Relaxed structures: Fm-3m KF(100) on F-43m CdSe(100)

5 cells of KF(100) on 4 of CdSe(100), with [031] along [01-1]; the film is strained by +3.6% and +3.6% in the plane and −1.1% along its normal. The learned potential PET-MAD placed the film on the substrate, for up to three pairs of terminations. DFT then relaxed up to 6 Å on each side of the interface, with the rest of the substrate held and the rest of the film rigid, and the same atoms of each slab alone.

The interface (32 Cd, 35 F, 35 K and 32 Se atoms), relaxed in r2SCAN+rVV10:
134
Lattice="0 8.6421 0 -8.6421 0 0 0 0 53.76" pbc="T T F"
Cd -4.329 4.314 6.717
Cd -0.008 8.635 6.717
Se -2.452 -0.001 6.835
Se -6.773 4.32 6.835
Se -1.885 4.318 6.835
Se -6.206 8.639 6.835
Cd -6.486 2.158 8.392
Cd -2.165 2.159 8.395
Cd -6.486 6.48 8.395
Cd -2.165 6.479 8.392
Se -0.004 2.148 9.943
Se -4.327 2.174 9.943
Se -4.325 6.469 9.943
Se -0.006 6.495 9.943
Cd -4.321 0 11.46
Cd 0 0 11.46
Cd -4.321 4.321 11.46
Cd 0 4.321 11.46
Se -6.482 0 12.987
Se -2.16 0 12.987
Se -6.482 4.321 12.987
Se -2.16 4.321 12.987
Cd -6.482 2.16 14.515
Cd -2.16 2.16 14.515
Cd -6.482 6.482 14.515
Cd -2.16 6.482 14.515
Se -4.321 2.16 16.043
Se 0 2.16 16.043
Se -4.321 6.482 16.043
Se 0 6.482 16.043
Cd -4.321 0 17.57
Cd 0 0 17.57
Cd -4.321 4.321 17.57
Cd 0 4.321 17.57
Se -6.482 0 19.098
Se -2.16 0 19.098
Se -6.482 4.321 19.098
Se -2.16 4.321 19.098
Cd -6.482 2.16 20.626
Cd -2.16 2.16 20.626
Cd -6.482 6.482 20.626
Cd -2.16 6.482 20.626
Se -4.321 2.16 22.154
Se 0 2.16 22.154
Se -4.321 6.482 22.154
Se 0 6.482 22.154
Cd -4.321 0 23.681
Cd 0 0 23.681
Cd -4.321 4.321 23.681
Cd 0 4.321 23.681
Se -6.493 4.372 25.209
Se -2.147 4.363 25.196
Se -6.467 8.592 25.207
Se -2.172 8.608 25.197
Cd -6.475 2.16 26.641
Cd -2.158 2.167 26.645
Cd -6.465 6.484 26.837
Cd -2.145 6.485 26.79
Se -8.635 1.61 28.159
Se -4.324 2.719 28.165
Se -4.283 6.496 28.384
Se -0.007 6.476 28.384
Cd -4.154 0.325 28.844
Cd -0.115 4.005 28.842
K -1.136 0.216 31.139
F -3.819 0.858 31.057
F -0.378 3.478 31.066
K -3.072 4.107 31.142
K -6.428 2.173 31.212
F -5.653 4.652 31.539
K -8.056 5.869 31.536
F -2.103 6.483 31.538
K -4.769 7.108 31.548
F -7.181 8.328 31.53
F -1.233 0.492 33.881
K -3.814 1.272 33.871
F -6.42 2.17 33.927
K -0.383 3.069 33.87
F -2.964 3.845 33.885
K -5.554 4.702 34.045
K -2.095 6.49 34.026
K -7.284 8.28 34.04
F -8.145 5.637 34.056
F -4.691 7.348 34.061
K -1.235 0.442 36.595
F -3.827 1.307 36.595
K -6.42 2.171 36.595
F -0.37 3.035 36.595
K -2.963 3.899 36.595
F -5.556 4.763 36.595
K -8.148 5.628 36.595
F -2.099 6.492 36.595
K -4.691 7.356 36.595
F -7.284 8.22 36.595
F -1.235 0.442 39.204
K -3.827 1.307 39.204
F -6.42 2.171 39.204
K -0.37 3.035 39.204
F -2.963 3.899 39.204
K -5.556 4.763 39.204
F -8.148 5.628 39.204
K -2.099 6.492 39.204
F -4.691 7.356 39.204
K -7.284 8.22 39.204
K -1.235 0.442 41.813
F -3.827 1.307 41.813
K -6.42 2.171 41.813
F -0.37 3.035 41.813
K -2.963 3.899 41.813
F -5.556 4.763 41.813
K -8.148 5.628 41.813
F -2.099 6.492 41.813
K -4.691 7.356 41.813
F -7.284 8.22 41.813
F -1.239 0.444 44.44
K -3.817 1.315 44.427
F -6.424 2.172 44.44
K -0.36 3.043 44.427
F -2.967 3.901 44.44
K -5.546 4.772 44.427
F -8.152 5.629 44.44
K -2.089 6.5 44.427
F -4.696 7.358 44.44
K -7.274 8.228 44.427
K -1.235 0.443 47.039
F -3.83 1.305 47.02
K -6.42 2.171 47.039
F -0.373 3.033 47.02
K -2.963 3.9 47.039
F -5.558 4.762 47.02
K -8.148 5.628 47.039
F -2.101 6.49 47.02
K -4.691 7.356 47.039
F -7.287 8.219 47.02

The strained slab of Fm-3m KF(100) alone (35 F and 35 K atoms), relaxed in r2SCAN+rVV10:
70
Lattice="0 8.6421 0 -8.6421 0 0 0 0 28.8" pbc="T T F"
K -1.233 0.445 6.566
F -3.827 1.309 6.583
K -6.418 2.173 6.566
F -0.37 3.037 6.583
K -2.961 3.901 6.566
F -5.555 4.766 6.583
K -8.147 5.63 6.566
F -2.098 6.494 6.583
K -4.69 7.358 6.566
F -7.283 8.222 6.583
F -1.234 0.445 9.171
K -3.826 1.309 9.181
F -6.42 2.173 9.171
K -0.369 3.037 9.181
F -2.963 3.902 9.171
K -5.554 4.766 9.181
F -8.148 5.63 9.171
K -2.097 6.494 9.181
F -4.691 7.359 9.171
K -7.282 8.222 9.181
K -1.233 0.444 11.79
F -3.825 1.308 11.79
K -6.418 2.173 11.79
F -0.368 3.037 11.79
K -2.961 3.901 11.79
F -5.554 4.765 11.79
K -8.146 5.63 11.79
F -2.097 6.494 11.79
K -4.689 7.358 11.79
F -7.282 8.222 11.79
F -1.233 0.444 14.399
K -3.825 1.308 14.399
F -6.418 2.173 14.399
K -0.368 3.037 14.399
F -2.961 3.901 14.399
K -5.554 4.765 14.399
F -8.146 5.63 14.399
K -2.097 6.494 14.399
F -4.689 7.358 14.399
K -7.282 8.222 14.399
K -1.233 0.444 17.008
F -3.825 1.308 17.008
K -6.418 2.173 17.008
F -0.368 3.037 17.008
K -2.961 3.901 17.008
F -5.554 4.765 17.008
K -8.146 5.63 17.008
F -2.097 6.494 17.008
K -4.689 7.358 17.008
F -7.282 8.222 17.008
F -1.237 0.446 19.635
K -3.815 1.317 19.622
F -6.422 2.174 19.635
K -0.358 3.045 19.622
F -2.965 3.902 19.635
K -5.544 4.773 19.622
F -8.15 5.631 19.635
K -2.087 6.502 19.622
F -4.694 7.359 19.635
K -7.272 8.23 19.622
K -1.233 0.444 22.234
F -3.828 1.307 22.216
K -6.418 2.173 22.234
F -0.371 3.035 22.216
K -2.961 3.901 22.234
F -5.556 4.764 22.216
K -8.146 5.63 22.234
F -2.099 6.492 22.216
K -4.69 7.358 22.234
F -7.285 8.22 22.216

The interface (32 Cd, 35 F, 35 K and 32 Se atoms), relaxed in r2SCAN+rVV10:
134
Lattice="0 8.6421 0 -8.6421 0 0 0 0 57.6" pbc="T T F"
Se -6.499 4.314 7.08
Se -2.178 8.635 7.08
Cd -2.158 1.644 8.953
Cd -6.486 2.676 8.964
Cd -6.479 5.965 8.953
Cd -2.165 6.997 8.964
Se -4.322 2.162 10.41
Se -0.007 2.163 10.417
Se -4.329 6.485 10.417
Se -0.001 6.483 10.41
Cd -8.619 0.001 11.957
Cd -4.342 0.005 11.96
Cd -4.298 4.322 11.957
Cd -0.021 4.327 11.96
Se -6.482 0 13.478
Se -2.16 0 13.478
Se -6.482 4.321 13.478
Se -2.16 4.321 13.478
Cd -6.482 2.16 15.006
Cd -2.16 2.16 15.006
Cd -6.482 6.482 15.006
Cd -2.16 6.482 15.006
Se -4.321 2.16 16.534
Se 0 2.16 16.534
Se -4.321 6.482 16.534
Se 0 6.482 16.534
Cd -4.321 0 18.061
Cd 0 0 18.061
Cd -4.321 4.321 18.061
Cd 0 4.321 18.061
Se -6.482 0 19.589
Se -2.16 0 19.589
Se -6.482 4.321 19.589
Se -2.16 4.321 19.589
Cd -6.482 2.16 21.117
Cd -2.16 2.16 21.117
Cd -6.482 6.482 21.117
Cd -2.16 6.482 21.117
Se -4.321 2.16 22.645
Se 0 2.16 22.645
Se -4.321 6.482 22.645
Se 0 6.482 22.645
Cd -4.321 0 24.172
Cd 0 0 24.172
Cd -4.321 4.321 24.172
Cd 0 4.321 24.172
Se -6.482 0 25.7
Se -2.16 0 25.7
Se -6.482 4.321 25.7
Se -2.16 4.321 25.7
Cd -2.16 2.14 27.235
Cd -6.474 2.183 27.239
Cd -6.473 6.464 27.207
Cd -2.171 6.5 27.21
Se -0.001 6.372 28.69
Se -4.325 6.571 28.716
Se -8.639 2.066 28.813
Se -4.313 2.241 28.823
Cd -4.87 0.081 30.233
Cd -0.558 4.219 30.211
Cd -3.777 4.455 30.212
Cd -8.122 8.472 30.183
Se -2.123 4.867 32.052
Se -6.494 8.198 32.062
F -3.811 0.532 34.837
K -2.957 3.103 34.85
F -5.559 4.013 34.83
K -8.157 4.861 34.839
K -4.693 6.591 34.817
K -1.222 8.318 34.846
K -6.417 1.442 34.852
F -0.362 2.266 34.867
F -2.098 5.749 34.91
F -7.309 7.438 34.904
K -3.831 0.529 37.439
F -6.415 1.411 37.445
K -0.371 2.269 37.45
F -2.967 3.127 37.443
K -5.552 4.006 37.438
F -8.147 4.856 37.438
F -4.695 6.59 37.432
F -1.238 8.321 37.442
K -2.098 5.724 37.465
K -7.287 7.456 37.46
F -3.821 0.535 40.059
K -6.414 1.4 40.059
F -0.364 2.264 40.059
K -2.957 3.128 40.059
F -5.55 3.992 40.059
K -8.142 4.856 40.059
F -2.093 5.721 40.059
K -4.685 6.585 40.059
F -7.278 7.449 40.059
K -1.228 8.313 40.059
K -3.821 0.535 42.668
F -6.414 1.4 42.668
K -0.364 2.264 42.668
F -2.957 3.128 42.668
K -5.55 3.992 42.668
F -8.142 4.856 42.668
K -2.093 5.721 42.668
F -4.685 6.585 42.668
K -7.278 7.449 42.668
F -1.228 8.313 42.668
F -3.821 0.535 45.277
K -6.414 1.4 45.277
F -0.364 2.264 45.277
K -2.957 3.128 45.277
F -5.55 3.992 45.277
K -8.142 4.856 45.277
F -2.093 5.721 45.277
K -4.685 6.585 45.277
F -7.278 7.449 45.277
K -1.228 8.313 45.277
K -3.811 0.544 47.891
F -6.418 1.401 47.904
K -0.354 2.272 47.891
F -2.961 3.13 47.904
K -5.54 4 47.891
F -8.146 4.858 47.904
K -2.083 5.729 47.891
F -4.689 6.587 47.904
K -7.268 7.457 47.891
F -1.233 8.315 47.904
F -3.824 0.534 50.485
K -6.414 1.4 50.503
F -0.367 2.262 50.485
K -2.957 3.128 50.503
F -5.552 3.991 50.485
K -8.142 4.857 50.503
F -2.095 5.719 50.485
K -4.685 6.585 50.503
F -7.28 7.447 50.485
K -1.229 8.314 50.503
